Relaxed crystal structures

Na8S3 (P-3m1), relaxed in PBEsol:
{"group": "P-3m1", "cell": {"a": 4.612, "c": 15.656}, "sites": [["S", "1a", 0, 0, 0], ["S", "2d", "1/3", "2/3", 0.2407], ["Na", "2d", "1/3", "2/3", 0.0596], ["Na", "2c", 0, 0, 0.1796], ["Na", "2d", "1/3", "2/3", 0.705], ["Na", "2d", "1/3", "2/3", 0.4267]]}

Na2S (Fm-3m), relaxed in PBEsol:
{"group": "Fm-3m", "cell": {"a": 6.502}, "sites": [["S", "4a", 0, 0, 0], ["Na", "8c", 0.25, 0.25, 0.25]]}

Na8S3 (R-3m), relaxed in PBEsol:
{"group": "R-3m", "cell": {"a": 4.613, "c": 46.446}, "sites": [["S", "3a", 0, 0, 0], ["S", "6c", 0, 0, 0.2523], ["Na", "6c", 0, 0, 0.3133], ["Na", "6c", 0, 0, 0.0606], ["Na", "6c", 0, 0, 0.4331], ["Na", "6c", 0, 0, 0.1903]]}

NaV2S4 (C2/m), relaxed in PBEsol:
{"group": "I2/m", "cell": {"a": 5.668, "b": 3.197, "c": 13.893, "beta": 95.24}, "sites": [["Na", "2a", 0, 0, 0], ["V", "4i", 0.9593, 0, 0.254], ["S", "4i", 0.3488, 0, 0.3408], ["S", "4i", 0.3577, 0, 0.8627]]}

VS (Pnma), relaxed in PBEsol:
{"group": "Pnma", "cell": {"a": 5.761, "b": 3.153, "c": 5.721}, "sites": [["V", "4c", 0.0111, 0.25, 0.1971], ["S", "4c", 0.2172, 0.25, 0.5756]]}
